Relaxed structures: Fm-3m Ca(111) on F-43m BAs(111)B

3 cells of Ca(111) on 4 of BAs(111)B, with [11-2] along [10-1]; the film is strained by −0.6% and −0.6% in the plane and +0.2% along its normal. The learned potential PET-MAD placed the film on the substrate, for up to three pairs of terminations. DFT then relaxed up to 6 Å on each side of the interface, with the rest of the substrate held and the rest of the film rigid, and the same atoms of each slab alone.

The interface (As32B32Ca12), relaxed in r2SCAN+rVV10:
76
Lattice="6.7606 0 0 -3.3803 5.8548 0 0 0 48" pbc="T T F"
As -1.663 2.957 7.238
B -0.207 2.083 8.738
B 3.592 2.073 8.726
B -1.673 4.651 8.79
B 1.708 4.896 9.021
As 3.377 0.029 9.249
As 0.042 0.033 9.25
As 1.701 2.927 9.251
As 5.051 2.939 9.884
B 0.003 0.014 11.455
B 3.379 0.015 11.454
B 1.688 2.916 11.472
B 5.073 2.915 11.803
As 5.07 0.942 12.233
As 1.693 0.97 12.172
As 0.022 3.932 12.23
As 3.355 3.919 12.225
B 1.69 0.976 14.287
B 5.07 0.976 14.287
B 0 3.903 14.287
B 3.38 3.903 14.287
As 0 1.952 14.977
As 3.38 1.952 14.977
As -1.69 4.879 14.977
As 1.69 4.879 14.977
B 0 1.952 17.047
B 3.38 1.952 17.047
B -1.69 4.879 17.047
B 1.69 4.879 17.047
As 0 0 17.737
As 3.38 0 17.737
As -1.69 2.927 17.737
As 1.69 2.927 17.737
B 0 0 19.808
B 3.38 0 19.808
B -1.69 2.927 19.808
B 1.69 2.927 19.808
As 1.69 0.976 20.497
As 5.07 0.976 20.497
As 0 3.903 20.497
As 3.38 3.903 20.497
B 1.69 0.976 22.567
B 5.07 0.976 22.567
B 0 3.903 22.567
B 3.38 3.903 22.567
As 0 1.952 23.258
As 3.38 1.952 23.258
As -1.69 4.879 23.258
As 1.69 4.879 23.258
B 3.384 1.952 25.215
B 0.003 1.947 25.377
B -1.69 4.882 25.376
B 1.7 4.883 25.379
As 3.385 0.056 26.022
As 1.742 2.901 26.018
As 5.027 2.901 26.02
As 0.008 0.001 26.065
B 3.394 0.877 27.935
B 2.447 2.501 27.933
B 4.319 2.487 27.931
B 0.022 0.002 28.118
As 1.641 0.944 29.068
As 5.165 0.934 29.057
As 3.399 3.985 29.062
Ca 0.234 3.868 30.109
Ca 3.548 1.949 31.37
Ca -3.238 5.83 31.473
Ca -0.726 1.994 34.406
Ca -0.702 5.775 34.379
Ca 2.604 3.865 34.5
Ca 1.567 1.933 37.625
Ca -1.814 3.885 37.625
Ca 1.567 5.837 37.625
Ca 3.816 1.936 40.774
Ca 0.436 3.888 40.774
Ca -2.944 5.839 40.774

The strained slab of Fm-3m Ca(111) alone (Ca12), relaxed in r2SCAN+rVV10:
12
Lattice="6.7606 0 0 -3.3803 5.8548 0 0 0 23.04" pbc="T T F"
Ca 0.702 0.014 6.783
Ca 4.083 1.965 6.781
Ca 0.704 3.919 6.781
Ca 2.952 0.012 9.914
Ca -0.429 1.961 9.913
Ca 2.952 3.914 9.912
Ca 5.215 0.006 13.11
Ca 1.835 1.958 13.11
Ca -1.546 3.91 13.11
Ca 0.704 0.009 16.259
Ca 4.085 1.961 16.259
Ca 0.704 3.912 16.259

The interface (As32B32Ca12), relaxed in r2SCAN+rVV10:
76
Lattice="6.7606 0 0 -3.3803 5.8548 0 0 0 44.8" pbc="T T F"
B 1.694 1.057 6.665
B 0.07 3.866 6.664
B 3.316 3.871 6.666
As -0.113 1.885 6.807
As 3.495 1.893 6.805
As 1.692 5.016 6.806
As -1.687 4.883 6.866
B -0.004 1.949 8.955
B 3.39 1.949 8.955
B -1.687 4.881 9.012
B 1.693 4.89 8.954
As 1.693 2.931 9.646
As -0.001 0.005 9.661
As 3.387 0.005 9.66
As -1.688 2.926 9.661
B 0 0 11.718
B 3.38 0 11.718
B -1.69 2.927 11.718
B 1.69 2.927 11.718
As 1.69 0.976 12.408
As 5.07 0.976 12.408
As 0 3.903 12.408
As 3.38 3.903 12.408
B 1.69 0.976 14.478
B 5.07 0.976 14.478
B 0 3.903 14.478
B 3.38 3.903 14.478
As 0 1.952 15.168
As 3.38 1.952 15.168
As -1.69 4.879 15.168
As 1.69 4.879 15.168
B 0 1.952 17.238
B 3.38 1.952 17.238
B -1.69 4.879 17.238
B 1.69 4.879 17.238
As 0 0 17.928
As 3.38 0 17.928
As -1.69 2.927 17.928
As 1.69 2.927 17.928
B 0 0 19.998
B 3.38 0 19.998
B -1.69 2.927 19.998
B 1.69 2.927 19.998
As 1.69 0.976 20.688
As 5.07 0.976 20.688
As 0 3.903 20.688
As 3.38 3.903 20.688
B 1.696 0.97 22.75
B 3.368 3.894 22.748
B 5.082 0.977 22.768
B -0.006 3.906 22.756
As 3.382 1.943 23.442
As -1.714 4.87 23.431
As 1.682 4.874 23.446
As 0.029 1.961 23.451
B 3.407 1.916 25.504
B 0.05 1.976 25.52
B -1.734 4.849 25.481
B 1.647 4.892 25.508
As 6.712 0.026 26.214
As -1.669 2.889 26.214
As -0.085 5.828 26.224
As 1.797 2.955 26.296
B 2.369 2.933 28.408
Ca 0.015 1.989 28.488
Ca -2.123 4.599 28.457
Ca 1.329 5.316 28.602
Ca 2.906 2.317 30.865
Ca -0.423 4.202 31.893
Ca 6.355 0.32 31.951
Ca 1.822 0.328 35.005
Ca 5.202 2.279 35.005
Ca 1.822 4.231 35.005
Ca 4.072 0.33 38.154
Ca 0.692 2.282 38.154
Ca 4.072 4.233 38.154
